Relaxed structures from a DFT study of an adatom of Hf on free-standing monolayer 2H-WS2

They can include metastable forms and reference structures, such as a clean host or a free molecule. Learned potentials proposed many of the starting structures, and made any amorphous part.

A slab (HfS72W36, charge +2, net moment 2 μB), relaxed in HSE06:
109
Lattice="18.9535 0 0 -9.4768 16.4142 0 0 0 19" pbc="T T F"
S 6.317 1.826 7.139
S 9.477 1.826 7.13
S 12.637 1.826 7.139
S -1.583 4.558 7.148
S 1.583 4.557 7.149
S 4.74 4.557 7.14
S 7.898 4.56 7.13
S 11.056 4.56 7.13
S 14.214 4.557 7.139
S -3.161 7.294 7.133
S 0 7.289 7.136
S 3.161 7.294 7.133
S 6.32 7.294 7.131
S 9.477 7.295 7.13
S 12.634 7.294 7.131
S -4.74 10.03 7.133
S -1.581 10.03 7.129
S 1.581 10.03 7.129
S 4.741 10.03 7.133
S 7.9 10.031 7.139
S 11.053 10.031 7.139
S -6.321 12.765 7.148
S -3.164 12.769 7.136
S 0 12.768 7.129
S 3.164 12.769 7.136
S 6.321 12.765 7.148
S -4.738 15.506 7.148
S -1.58 15.505 7.132
S 1.58 15.504 7.132
S 4.739 15.506 7.148
S 0 1.831 7.17
S 3.163 1.826 7.151
S 15.791 1.826 7.15
S 9.477 12.762 7.15
S -7.891 15.498 7.17
S 7.891 15.498 7.17
W 0 0 8.706
W 3.177 0.014 8.721
W 6.326 0.002 8.699
W 9.477 0.002 8.691
W 12.628 0.002 8.699
W 15.777 0.014 8.72
W 1.601 2.744 8.721
W 4.746 2.74 8.708
W 7.9 2.738 8.692
W 11.053 2.738 8.692
W 14.208 2.74 8.708
W 17.353 2.744 8.72
W 0 5.472 8.705
W 3.165 5.477 8.7
W 6.322 5.472 8.693
W 9.477 5.471 8.689
W 12.632 5.472 8.692
W 15.789 5.477 8.699
W -1.581 8.208 8.691
W 1.581 8.208 8.691
W 4.741 8.206 8.691
W 7.898 8.203 8.693
W 11.055 8.203 8.693
W 14.213 8.206 8.691
W -3.159 10.941 8.691
W 0 10.943 8.687
W 3.159 10.941 8.691
W 6.316 10.935 8.699
W 9.477 10.934 8.708
W 12.637 10.935 8.699
W -4.738 13.678 8.704
W -1.578 13.679 8.691
W 1.578 13.679 8.691
W 4.738 13.678 8.704
W 7.901 13.656 8.72
W 11.053 13.656 8.72
S -1.578 10.032 10.248
S 1.578 10.032 10.248
S 0 12.765 10.248
S 3.179 1.835 10.279
S 6.333 1.827 10.259
S 9.477 1.825 10.251
S 12.621 1.827 10.259
S 15.775 1.835 10.279
S 0 1.858 10.274
S -1.59 4.583 10.266
S 1.59 4.583 10.266
S 4.748 4.57 10.259
S 7.901 4.562 10.251
S 11.052 4.562 10.251
S 14.205 4.57 10.259
S -3.162 7.303 10.253
S 0 7.304 10.254
S 3.162 7.303 10.253
S 6.319 7.294 10.252
S 9.477 7.29 10.251
S 12.634 7.294 10.251
S -4.733 10.024 10.253
S 4.733 10.025 10.253
S 7.893 10.017 10.259
S 11.061 10.017 10.259
S -6.302 12.746 10.266
S 6.303 12.746 10.266
S 9.477 12.744 10.279
S -3.151 12.762 10.253
S 3.151 12.762 10.253
S -7.868 15.485 10.274
S -4.712 15.499 10.266
S -1.571 15.5 10.253
S 1.571 15.5 10.253
S 4.713 15.5 10.265
S 7.868 15.485 10.274
Hf 0 0 11.871

A slab (HfS72W36, charge +1, net moment 3 μB), relaxed in HSE06:
109
Lattice="18.9535 0 0 -9.4768 16.4142 0 0 0 19" pbc="T T F"
S 0 1.818 7.101
S 3.161 1.824 7.077
S 6.317 1.825 7.068
S 9.477 1.824 7.063
S 12.637 1.825 7.068
S 15.794 1.824 7.077
S -1.581 4.555 7.077
S 1.581 4.555 7.077
S 4.739 4.557 7.069
S 7.898 4.559 7.062
S 11.056 4.559 7.061
S 14.215 4.558 7.068
S -3.159 7.294 7.066
S 0 7.289 7.07
S 3.159 7.293 7.066
S 6.318 7.294 7.063
S 9.477 7.295 7.062
S 12.635 7.295 7.063
S -4.74 10.031 7.066
S -1.58 10.03 7.065
S 1.58 10.03 7.065
S 4.74 10.031 7.066
S 7.899 10.031 7.069
S 11.054 10.031 7.068
S -6.322 12.767 7.077
S -3.164 12.769 7.07
S 0 12.767 7.065
S 3.164 12.769 7.07
S 6.322 12.767 7.077
S 9.477 12.764 7.077
S -7.901 15.504 7.101
S -4.741 15.505 7.077
S -1.58 15.503 7.066
S 1.581 15.503 7.066
S 4.742 15.505 7.078
S 7.902 15.504 7.101
W 3.169 0.014 8.644
W 6.323 0.002 8.629
W 9.477 0.001 8.623
W 12.632 0.002 8.629
W 15.785 0.014 8.645
W 1.597 2.737 8.644
W 4.744 2.738 8.633
W 7.9 2.737 8.623
W 11.055 2.737 8.623
W 14.21 2.739 8.633
W 17.357 2.737 8.644
W 0 5.469 8.634
W 3.164 5.474 8.629
W 6.321 5.471 8.623
W 9.477 5.471 8.62
W 12.633 5.472 8.622
W 15.79 5.474 8.628
W -4.74 8.206 8.623
W -1.58 8.207 8.624
W 1.58 8.207 8.625
W 4.74 8.206 8.623
W 7.898 8.204 8.623
W 11.055 8.204 8.623
W -3.159 10.942 8.625
W 0 10.943 8.623
W 3.16 10.942 8.625
W 6.318 10.937 8.629
W 9.477 10.936 8.633
W 12.636 10.937 8.629
W -4.74 13.679 8.634
W -1.579 13.679 8.625
W 1.579 13.679 8.625
W 4.74 13.679 8.635
W 7.904 13.662 8.645
W 11.049 13.662 8.644
W 0 -0.001 8.657
S 3.176 1.833 10.207
S 6.328 1.827 10.187
S 9.477 1.825 10.181
S 12.627 1.827 10.187
S 15.778 1.833 10.207
S 0 1.855 10.219
S -1.588 4.574 10.194
S 1.588 4.573 10.194
S 4.746 4.566 10.187
S 7.9 4.561 10.181
S 11.054 4.561 10.181
S 14.208 4.566 10.187
S -3.161 7.299 10.184
S 0 7.299 10.185
S 3.161 7.299 10.184
S 6.319 7.294 10.182
S 9.477 7.291 10.181
S 12.634 7.294 10.181
S -4.736 10.026 10.184
S -1.579 10.031 10.182
S 1.579 10.031 10.182
S 4.736 10.026 10.184
S 7.895 10.02 10.187
S 11.058 10.02 10.187
S 9.477 12.747 10.207
S -6.31 12.752 10.194
S -3.155 12.764 10.185
S 0 12.765 10.182
S 3.155 12.764 10.185
S 6.31 12.752 10.194
S -7.87 15.486 10.219
S -4.722 15.502 10.194
S -1.574 15.502 10.184
S 1.575 15.502 10.184
S 4.723 15.502 10.194
S 7.871 15.486 10.219
Hf 0 0 11.939

A slab (HfS72W36, charge +1, net moment 1 μB), relaxed in HSE06:
109
Lattice="18.9535 0 0 -9.4768 16.4142 0 0 0 19" pbc="T T F"
S 0.002 1.815 7.098
S 3.16 1.824 7.073
S 6.317 1.825 7.06
S 9.477 1.825 7.053
S 12.638 1.825 7.058
S 15.795 1.824 7.07
S -1.58 4.553 7.068
S 1.582 4.552 7.07
S 4.739 4.557 7.06
S 7.898 4.559 7.051
S 11.057 4.56 7.051
S 14.215 4.558 7.058
S -3.159 7.294 7.055
S 0.001 7.289 7.06
S 3.16 7.293 7.056
S 6.318 7.295 7.053
S 9.477 7.295 7.051
S 12.635 7.295 7.051
S -4.74 10.032 7.055
S -1.58 10.031 7.054
S 1.581 10.031 7.055
S 4.74 10.032 7.056
S 7.899 10.032 7.058
S 11.054 10.032 7.058
S -6.324 12.769 7.068
S -3.164 12.771 7.06
S 0.001 12.768 7.054
S 3.166 12.77 7.061
S 6.324 12.769 7.07
S 9.477 12.767 7.07
S -7.904 15.508 7.098
S -4.743 15.508 7.07
S -1.58 15.504 7.056
S 1.582 15.504 7.056
S 4.744 15.507 7.07
S 7.905 15.507 7.098
W 3.17 0.014 8.641
W 6.323 0.003 8.62
W 9.478 0.002 8.613
W 12.632 0.003 8.62
W 15.785 0.015 8.639
W 1.597 2.738 8.641
W 4.746 2.74 8.626
W 7.9 2.738 8.613
W 11.055 2.738 8.612
W 14.21 2.74 8.623
W 17.358 2.739 8.637
W 0.001 5.469 8.625
W 3.164 5.474 8.621
W 6.321 5.472 8.613
W 9.477 5.472 8.609
W 12.633 5.473 8.612
W 15.791 5.474 8.618
W -4.739 8.207 8.612
W -1.58 8.207 8.613
W 1.581 8.207 8.614
W 4.74 8.206 8.613
W 7.898 8.204 8.612
W 11.056 8.204 8.611
W -3.159 10.943 8.613
W 0 10.943 8.612
W 3.16 10.943 8.615
W 6.318 10.938 8.62
W 9.477 10.936 8.623
W 12.636 10.938 8.618
W -4.741 13.68 8.625
W -1.579 13.68 8.614
W 1.58 13.68 8.615
W 4.741 13.68 8.626
W 7.905 13.663 8.639
W 11.051 13.663 8.637
W 0 0 8.66
S 3.18 1.836 10.202
S 6.33 1.828 10.179
S 9.478 1.826 10.171
S 12.626 1.828 10.177
S 15.776 1.837 10.2
S 0 1.859 10.219
S -1.588 4.575 10.186
S 1.588 4.576 10.187
S 4.748 4.567 10.179
S 7.901 4.562 10.171
S 11.054 4.562 10.17
S 14.207 4.567 10.176
S -3.161 7.3 10.173
S 0 7.3 10.175
S 3.162 7.301 10.174
S 6.32 7.295 10.171
S 9.477 7.292 10.17
S 12.635 7.295 10.17
S -4.735 10.027 10.173
S -1.578 10.032 10.171
S 1.579 10.032 10.172
S 4.736 10.027 10.174
S 7.896 10.02 10.177
S 11.058 10.02 10.176
S 9.479 12.744 10.2
S -6.308 12.751 10.186
S -3.154 12.764 10.174
S 0 12.766 10.172
S 3.155 12.765 10.176
S 6.309 12.751 10.187
S -7.866 15.484 10.219
S -4.719 15.501 10.187
S -1.573 15.502 10.174
S 1.575 15.503 10.174
S 4.721 15.503 10.186
S 7.867 15.485 10.215
Hf 9.453 16.401 11.949

A slab (HfS72W36, net moment 4 μB), relaxed in HSE06:
109
Lattice="18.9535 0 0 -9.4768 16.4142 0 0 0 19" pbc="T T F"
S 0.006 1.803 7.145
S 3.169 1.83 7.106
S 6.321 1.827 7.104
S 9.478 1.825 7.1
S 12.638 1.824 7.105
S 15.794 1.824 7.113
S -1.579 4.546 7.116
S 1.582 4.552 7.112
S 4.742 4.561 7.106
S 7.899 4.563 7.101
S 11.057 4.561 7.1
S 14.216 4.557 7.106
S -3.158 7.292 7.103
S 0 7.284 7.109
S 3.159 7.293 7.106
S 6.319 7.299 7.104
S 9.477 7.3 7.102
S 12.635 7.298 7.102
S -4.74 10.033 7.104
S -1.58 10.028 7.103
S 1.579 10.027 7.104
S 4.738 10.031 7.106
S 7.899 10.039 7.111
S 11.052 10.039 7.11
S -6.325 12.773 7.118
S -3.164 12.769 7.107
S -0.001 12.765 7.103
S 3.161 12.767 7.109
S 6.318 12.769 7.117
S 9.475 12.775 7.122
S -7.896 15.512 7.137
S -4.735 15.505 7.108
S -1.579 15.502 7.102
S 1.579 15.501 7.103
S 4.736 15.501 7.11
S 7.894 15.504 7.139
W 3.18 0.022 8.668
W 6.324 0.003 8.663
W 9.477 0.001 8.659
W 12.63 0 8.664
W 15.774 0.006 8.678
W 1.61 2.73 8.671
W 4.748 2.74 8.669
W 7.902 2.739 8.66
W 11.055 2.738 8.659
W 14.211 2.736 8.669
W 17.356 2.724 8.679
W -3.16 5.472 8.665
W 0.001 5.462 8.671
W 3.163 5.472 8.666
W 6.322 5.475 8.661
W 9.478 5.474 8.658
W 12.635 5.473 8.659
W -4.738 8.207 8.66
W -1.58 8.204 8.662
W 1.579 8.204 8.663
W 4.738 8.207 8.663
W 7.898 8.21 8.663
W 11.056 8.209 8.661
W -6.316 10.941 8.666
W -3.159 10.942 8.662
W -0.001 10.94 8.661
W 3.156 10.941 8.664
W 6.314 10.941 8.669
W 9.475 10.946 8.675
W -4.74 13.682 8.67
W -1.579 13.678 8.661
W 1.576 13.677 8.662
W 4.736 13.679 8.673
W 7.888 13.673 8.69
W 11.05 13.678 8.687
W 9.469 16.385 8.691
S 3.18 1.831 10.241
S 6.329 1.827 10.222
S 9.478 1.825 10.217
S 12.628 1.826 10.222
S 15.778 1.825 10.243
S -1.587 4.561 10.228
S 1.589 4.561 10.228
S 4.747 4.566 10.224
S 7.902 4.562 10.218
S 11.056 4.562 10.217
S 14.21 4.564 10.222
S -3.16 7.297 10.221
S -0.001 7.293 10.222
S 3.16 7.296 10.223
S 6.32 7.297 10.22
S 9.478 7.296 10.219
S 12.636 7.296 10.218
S -4.735 10.028 10.222
S -1.58 10.029 10.22
S 1.576 10.029 10.221
S 4.733 10.027 10.224
S 7.895 10.027 10.227
S 11.059 10.028 10.225
S -6.31 12.758 10.231
S -3.156 12.766 10.221
S -0.002 12.764 10.219
S 3.151 12.764 10.223
S 6.301 12.753 10.238
S 9.473 12.762 10.248
S -4.724 15.507 10.228
S -1.575 15.502 10.22
S 1.574 15.501 10.22
S 4.717 15.501 10.234
S 0.006 1.832 10.269
S -7.85 15.491 10.295
S 7.813 15.463 10.337
Hf 9.445 16.351 11.9

A slab (HfS72W36), relaxed in HSE06:
109
Lattice="18.9535 0 0 -9.4768 16.4142 0 0 0 19" pbc="T T F"
S 3.198 1.846 7.29
S 6.348 1.833 7.316
S 1.572 4.57 7.343
S 4.762 4.581 7.316
S 7.929 4.578 7.34
S 3.161 7.311 7.33
S -4.732 15.491 7.342
S -1.564 15.496 7.329
S -0.03 1.842 7.43
S 9.511 1.834 7.351
S 12.678 1.831 7.427
S -1.597 4.522 7.439
S 14.23 4.53 7.443
S 11.084 4.567 7.389
S -3.169 7.278 7.406
S -0.016 7.283 7.367
S 6.344 7.32 7.352
S 9.497 7.316 7.39
S 12.639 7.297 7.411
S -4.758 10.03 7.406
S -1.595 10.022 7.37
S 1.576 10.034 7.354
S 4.749 10.047 7.372
S 7.925 10.064 7.427
S 11.038 10.059 7.443
S -6.359 12.769 7.438
S -3.177 12.758 7.366
S 0.001 12.761 7.353
S 3.18 12.778 7.396
S -7.897 15.468 7.43
S 1.599 15.502 7.371
S 6.358 12.807 7.517
S 4.794 15.516 7.516
S 15.813 1.75 7.552
S 9.422 12.82 7.552
S 7.918 15.514 7.705
W 6.34 0.009 8.876
W 9.472 0.001 8.903
W 3.189 0.079 8.868
W 1.663 2.72 8.868
W 7.913 2.746 8.889
W 11.061 2.741 8.945
W 4.766 2.752 8.872
W 0.005 5.47 8.938
W 3.178 5.485 8.877
W 6.335 5.48 8.889
W 9.487 5.477 8.929
W -1.578 8.206 8.938
W 1.58 8.203 8.904
W 4.737 8.202 8.904
W 7.905 8.209 8.946
W -3.158 10.944 8.938
W -0.007 10.938 8.914
W 3.146 10.933 8.929
W -4.737 13.683 8.937
W -1.582 13.68 8.903
W 1.565 13.671 8.928
W 12.601 0.003 8.976
W 0.138 0.079 9.036
W 14.219 2.731 9.035
W -3.157 5.474 8.988
W 12.64 5.474 8.971
W -4.736 8.208 8.965
W 11.061 8.21 8.971
W -6.315 10.943 8.988
W 6.304 10.911 8.977
W 9.474 10.949 9.035
W 4.7 13.656 9.029
W -1.578 2.743 9.051
W -7.889 13.676 9.05
W 7.85 13.656 9.199
W 6.275 16.384 9.198
S 6.334 1.833 10.433
S 1.632 4.552 10.439
S 4.755 4.568 10.433
S -4.717 15.551 10.439
S 9.459 1.823 10.468
S 12.593 1.827 10.544
S 3.219 1.858 10.469
S -1.557 4.612 10.548
S 7.893 4.557 10.46
S 11.042 4.561 10.506
S -3.146 7.314 10.522
S 0.02 7.3 10.483
S 3.161 7.284 10.454
S 6.308 7.28 10.468
S 9.472 7.282 10.507
S 12.64 7.298 10.528
S -4.715 10.032 10.521
S -1.572 10.035 10.489
S 1.564 10.015 10.472
S 4.7 9.985 10.492
S 7.879 9.993 10.545
S 3.089 12.726 10.521
S -6.26 12.76 10.547
S -3.145 12.781 10.482
S -0.021 12.761 10.471
S -1.588 15.51 10.453
S 1.52 15.492 10.491
S 0.058 1.944 10.633
S 14.208 4.583 10.556
S 11.074 10.013 10.556
S 6.203 12.627 10.603
S -7.762 15.492 10.631
S 4.559 15.473 10.602
S 15.789 1.864 10.65
S 9.51 12.742 10.651
S 7.228 15.119 11.151
Hf 9.168 16.234 11.71

A slab (HfS72W36), relaxed in HSE06:
109
Lattice="18.9535 0 0 -9.4768 16.4142 0 0 0 19" pbc="T T F"
S 3.185 1.839 7.29
S 6.344 1.831 7.302
S 9.51 1.833 7.335
S 1.573 4.574 7.329
S 4.758 4.578 7.302
S 7.927 4.577 7.324
S 3.161 7.311 7.315
S 6.343 7.319 7.335
S 1.576 10.034 7.337
S 0.002 12.762 7.337
S -4.729 15.49 7.329
S -1.564 15.496 7.315
S 12.677 1.832 7.408
S -0.03 1.851 7.405
S -1.598 4.527 7.418
S 14.23 4.532 7.423
S 11.083 4.567 7.371
S -3.169 7.279 7.388
S -0.016 7.286 7.35
S 9.497 7.315 7.371
S 12.639 7.297 7.392
S -4.757 10.03 7.388
S -1.594 10.022 7.352
S 4.748 10.047 7.354
S 7.925 10.062 7.408
S 11.04 10.057 7.423
S -6.355 12.767 7.418
S -3.175 12.757 7.35
S 3.18 12.779 7.378
S -7.889 15.462 7.405
S 1.599 15.502 7.354
S 15.811 1.751 7.529
S 6.357 12.806 7.494
S 9.422 12.817 7.529
S 4.793 15.516 7.494
S 7.918 15.514 7.68
W 6.34 0.007 8.865
W 9.473 0.001 8.888
W 3.194 0.054 8.869
W 1.644 2.739 8.869
W 7.912 2.745 8.873
W 11.061 2.741 8.928
W 4.764 2.75 8.859
W 0.006 5.473 8.921
W 3.177 5.487 8.865
W 6.333 5.479 8.873
W 9.486 5.477 8.912
W -4.736 8.208 8.948
W -1.579 8.207 8.921
W 1.58 8.205 8.888
W 4.738 8.203 8.887
W 7.905 8.208 8.927
W -3.158 10.943 8.921
W -0.006 10.939 8.898
W 3.147 10.934 8.911
W -4.734 13.682 8.921
W -1.581 13.68 8.888
W 1.566 13.672 8.911
W 12.603 0.003 8.957
W 0.145 0.084 9.001
W -1.578 2.746 9.026
W 14.219 2.732 9.015
W -3.158 5.475 8.97
W 12.64 5.474 8.953
W 11.061 8.21 8.953
W -6.314 10.942 8.97
W 6.304 10.912 8.957
W 9.476 10.948 9.014
W -7.887 13.674 9.026
W 4.702 13.657 9.009
W 7.851 13.654 9.173
W 6.274 16.385 9.173
S 6.333 1.834 10.42
S 3.216 1.857 10.449
S 1.629 4.568 10.435
S 4.755 4.568 10.42
S 7.893 4.557 10.444
S 3.162 7.288 10.439
S -4.706 15.541 10.435
S -1.584 15.508 10.439
S 9.459 1.823 10.452
S 12.595 1.827 10.526
S -1.557 4.61 10.529
S 11.043 4.561 10.489
S 14.208 4.583 10.538
S -3.147 7.314 10.505
S 0.018 7.303 10.467
S 6.309 7.28 10.452
S 9.471 7.282 10.489
S 12.64 7.297 10.51
S -4.715 10.032 10.505
S -1.571 10.036 10.472
S 1.566 10.017 10.455
S 4.702 9.987 10.474
S 7.88 9.993 10.526
S 11.074 10.013 10.538
S 3.092 12.728 10.503
S -6.263 12.76 10.529
S -3.143 12.778 10.467
S -0.019 12.762 10.455
S 1.523 15.492 10.475
S 0.067 1.94 10.584
S 15.79 1.864 10.629
S 6.207 12.629 10.582
S 9.509 12.742 10.629
S -7.764 15.502 10.584
S 4.564 15.474 10.583
S 7.234 15.12 11.134
Hf 9.167 16.236 11.71

A slab (HfS72W36, charge -1, net moment 5 μB), relaxed in r2SCAN+rVV10:
109
Lattice="19.0199 0 0 -9.5099 16.4717 0 0 0 19" pbc="T T F"
S 3.171 1.83 7.129
S 6.336 1.828 7.127
S 9.51 1.828 7.124
S 12.684 1.828 7.127
S 15.85 1.83 7.129
S -1.584 4.573 7.129
S 1.585 4.573 7.128
S 4.752 4.572 7.127
S 7.924 4.574 7.123
S 11.097 4.574 7.123
S 14.268 4.572 7.127
S -3.168 7.321 7.126
S 0 7.315 7.13
S 3.169 7.321 7.125
S 6.339 7.321 7.124
S 9.51 7.322 7.123
S 12.682 7.321 7.124
S -4.754 10.067 7.126
S -1.584 10.066 7.127
S 1.585 10.066 7.127
S 4.754 10.067 7.125
S 7.926 10.07 7.126
S 11.095 10.07 7.127
S -6.341 12.813 7.129
S -3.174 12.813 7.131
S 0 12.811 7.127
S 3.175 12.813 7.13
S 6.342 12.813 7.128
S 9.511 12.81 7.129
S -4.757 15.557 7.129
S -1.585 15.555 7.126
S 1.586 15.555 7.126
S 4.758 15.557 7.129
S 0 1.825 7.157
S -7.929 15.558 7.157
S 7.931 15.559 7.158
W 0.002 0 8.698
W 3.18 0.007 8.697
W 15.84 0.008 8.697
W 1.597 2.75 8.697
W 4.755 2.745 8.693
W 7.926 2.744 8.686
W 11.095 2.744 8.686
W 14.265 2.745 8.693
W 17.422 2.749 8.697
W -3.169 5.493 8.69
W 0 5.485 8.695
W 3.17 5.493 8.69
W 6.34 5.491 8.686
W 9.51 5.49 8.684
W 12.681 5.491 8.686
W -4.753 8.236 8.688
W -1.585 8.236 8.69
W 1.585 8.236 8.689
W 4.754 8.236 8.687
W 7.925 8.235 8.685
W 11.096 8.235 8.686
W -6.337 10.98 8.69
W -3.169 10.98 8.69
W 0 10.981 8.69
W 3.17 10.98 8.689
W 6.338 10.98 8.689
W 9.51 10.981 8.693
W -4.759 13.728 8.695
W -1.584 13.726 8.69
W 1.585 13.726 8.69
W 4.76 13.728 8.695
W 7.927 13.713 8.697
W 11.093 13.713 8.697
W -3.167 16.469 8.69
W 0 16.47 8.688
W 3.168 16.469 8.69
S 9.51 1.83 10.248
S 7.926 4.576 10.247
S 11.095 4.575 10.247
S 6.341 7.32 10.248
S 9.51 7.32 10.247
S 12.68 7.32 10.248
S 3.176 1.834 10.269
S 6.344 1.83 10.252
S 12.677 1.83 10.252
S 15.843 1.834 10.269
S -1.591 4.582 10.261
S 1.591 4.582 10.261
S 4.757 4.578 10.252
S 14.263 4.578 10.252
S -3.17 7.323 10.253
S 0.001 7.32 10.252
S 3.171 7.323 10.252
S -4.752 10.064 10.253
S -1.584 10.066 10.253
S 1.585 10.066 10.253
S 4.753 10.064 10.252
S 7.924 10.062 10.251
S 11.096 10.062 10.252
S -6.336 12.802 10.262
S -3.17 12.811 10.253
S 0.001 12.81 10.253
S 3.171 12.811 10.252
S 6.337 12.802 10.261
S 9.51 12.803 10.268
S -4.746 15.558 10.262
S -1.582 15.555 10.253
S 1.583 15.555 10.253
S 4.747 15.558 10.262
S 0 1.888 10.361
S -7.875 15.527 10.361
S 7.876 15.527 10.361
Hf 0 -0.001 11.877

A slab (HfS72W36, charge -1, net moment 1 μB), relaxed in r2SCAN+rVV10:
109
Lattice="19.0199 0 0 -9.5099 16.4717 0 0 0 19" pbc="T T F"
S 3.149 1.817 7.389
S 6.338 1.827 7.358
S 9.525 1.833 7.378
S 12.705 1.836 7.443
S -0.069 1.917 7.436
S 1.573 4.608 7.375
S 4.752 4.574 7.358
S 7.936 4.581 7.372
S 11.108 4.577 7.41
S -3.185 7.31 7.425
S -0.019 7.321 7.391
S 3.168 7.343 7.359
S 6.351 7.332 7.378
S 9.519 7.33 7.41
S 12.676 7.318 7.428
S -4.772 10.058 7.425
S -1.596 10.059 7.39
S 1.584 10.074 7.375
S 4.765 10.085 7.391
S 7.944 10.084 7.442
S -3.179 12.794 7.392
S 0.007 12.806 7.375
S 3.197 12.827 7.417
S -7.884 15.452 7.437
S -4.733 15.529 7.375
S -1.567 15.543 7.36
S 1.607 15.555 7.392
S -1.615 4.566 7.456
S 14.268 4.553 7.458
S 11.077 10.079 7.458
S -6.363 12.789 7.456
S 6.384 12.853 7.519
S 4.814 15.573 7.52
S 15.855 1.779 7.561
S 9.469 12.84 7.561
S 8.046 15.626 7.806
W 4.757 2.746 8.923
W 7.921 2.742 8.926
W 3.18 5.519 8.92
W 6.336 5.488 8.925
W 1.582 8.244 8.935
W 4.75 8.238 8.933
W -0.002 10.98 8.941
W -1.579 13.719 8.935
W -3.141 16.466 8.921
W 0 16.465 8.934
W 12.652 -0.001 8.998
W 0.356 0.205 9.022
W 11.086 2.746 8.97
W 1.56 2.81 8.957
W -3.179 5.504 9.014
W 0.003 5.511 8.972
W 9.508 5.489 8.957
W 12.673 5.491 8.994
W -1.589 8.242 8.965
W 7.922 8.227 8.97
W 11.092 8.228 8.994
W 14.261 8.233 8.989
W -6.332 10.965 9.014
W -3.166 10.973 8.965
W 3.161 10.977 8.953
W 6.326 10.956 8.998
W -4.736 13.717 8.973
W 1.577 13.72 8.954
W 4.732 13.712 9.046
W -6.296 16.416 8.958
W 14.25 2.747 9.053
W 17.401 2.794 9.075
W 9.505 10.966 9.052
W 11.121 13.671 9.075
W 7.896 13.679 9.187
W 6.286 16.469 9.188
S 3.187 1.84 10.496
S 6.339 1.829 10.481
S 9.484 1.823 10.502
S 1.623 4.634 10.513
S 4.754 4.574 10.48
S 7.909 4.566 10.495
S 11.071 4.572 10.535
S 0.011 7.345 10.519
S 3.171 7.331 10.493
S 6.321 7.301 10.502
S 9.496 7.301 10.535
S 4.722 10.031 10.522
S -1.573 10.072 10.521
S 1.575 10.06 10.505
S -3.143 12.808 10.519
S -0.01 12.804 10.505
S 3.117 12.78 10.546
S 1.539 15.544 10.523
S -4.685 15.559 10.514
S -1.576 15.551 10.494
S 12.628 1.831 10.57
S 14.244 4.601 10.583
S -1.582 4.656 10.59
S -3.165 7.346 10.552
S 12.676 7.318 10.555
S 7.9 10.019 10.569
S 11.107 10.034 10.583
S -4.73 10.056 10.553
S 6.246 12.687 10.625
S -6.269 12.772 10.59
S 4.601 15.535 10.625
S 15.815 1.873 10.67
S 0.027 2.06 10.698
S 9.529 12.758 10.67
S -7.714 15.464 10.7
S 7.342 15.22 11.139
Hf 9.275 16.338 11.642

A slab (HfS72W36, charge -1, net moment 3 μB), relaxed in r2SCAN+rVV10:
109
Lattice="19.0199 0 0 -9.5099 16.4717 0 0 0 19" pbc="T T F"
S 3.18 1.836 7.294
S 6.355 1.835 7.29
S 9.535 1.836 7.315
S 1.581 4.591 7.307
S 4.767 4.585 7.29
S 7.947 4.588 7.307
S 11.116 4.579 7.345
S -0.015 7.313 7.322
S 3.171 7.334 7.296
S 6.358 7.338 7.315
S 9.524 7.336 7.345
S -1.598 10.058 7.323
S 1.582 10.068 7.311
S 4.762 10.081 7.329
S -3.184 12.801 7.322
S 0.001 12.806 7.311
S 3.188 12.821 7.349
S -4.743 15.544 7.306
S -1.572 15.549 7.295
S 1.602 15.554 7.328
S 12.714 1.834 7.376
S -0.024 1.879 7.357
S -1.604 4.546 7.378
S 14.277 4.547 7.389
S -3.182 7.307 7.353
S 12.68 7.32 7.361
S -4.772 10.061 7.353
S 7.946 10.093 7.377
S 11.076 10.089 7.389
S -6.374 12.808 7.377
S -7.895 15.51 7.357
S 4.806 15.564 7.45
S 15.863 1.762 7.481
S 6.373 12.851 7.45
S 9.458 12.855 7.482
S 7.969 15.581 7.635
W 3.207 0.009 8.871
W 6.361 0.003 8.854
W 12.652 -0.002 8.931
W 0.186 0.107 8.935
W 11.098 2.747 8.905
W 1.611 2.772 8.873
W 4.77 2.753 8.853
W 7.933 2.75 8.861
W -3.168 5.496 8.937
W 0.006 5.494 8.897
W 3.183 5.507 8.855
W 6.349 5.495 8.862
W 9.517 5.494 8.893
W 12.683 5.49 8.925
W -4.755 8.235 8.919
W -1.588 8.236 8.895
W 1.582 8.235 8.869
W 4.752 8.233 8.871
W 7.929 8.237 8.906
W 11.097 8.237 8.926
W -6.334 10.979 8.937
W -3.17 10.977 8.894
W -0.006 10.977 8.875
W 3.156 10.973 8.89
W 6.325 10.957 8.932
W -4.748 13.728 8.896
W -1.587 13.724 8.868
W 1.571 13.718 8.889
W -0.003 16.469 8.87
W 14.267 2.738 8.982
W -1.582 2.753 8.979
W 9.505 10.986 8.983
W -7.915 13.722 8.979
W 4.721 13.707 8.978
W 7.88 13.707 9.121
W 6.3 16.441 9.12
S 6.349 1.836 10.416
S 9.494 1.827 10.438
S 3.209 1.852 10.435
S 1.622 4.602 10.436
S 4.765 4.579 10.416
S 7.92 4.572 10.433
S 0.011 7.329 10.448
S 3.17 7.32 10.429
S 6.33 7.308 10.439
S 1.57 10.053 10.439
S -3.157 12.816 10.447
S -0.018 12.804 10.439
S -4.712 15.575 10.435
S -1.585 15.556 10.428
S 12.644 1.829 10.502
S -1.569 4.617 10.5
S 11.083 4.575 10.47
S 14.26 4.595 10.509
S -3.161 7.338 10.481
S 9.504 7.31 10.47
S 12.682 7.321 10.486
S 4.721 10.029 10.459
S 7.906 10.034 10.503
S -4.735 10.064 10.481
S -1.579 10.069 10.451
S 11.11 10.051 10.51
S -6.295 12.804 10.5
S 3.11 12.776 10.483
S 1.536 15.544 10.458
S 15.844 1.86 10.594
S 0.055 1.971 10.577
S 6.242 12.693 10.555
S 9.535 12.791 10.595
S -7.772 15.532 10.575
S 4.602 15.53 10.554
S 7.326 15.213 11.095
Hf 9.268 16.328 11.71
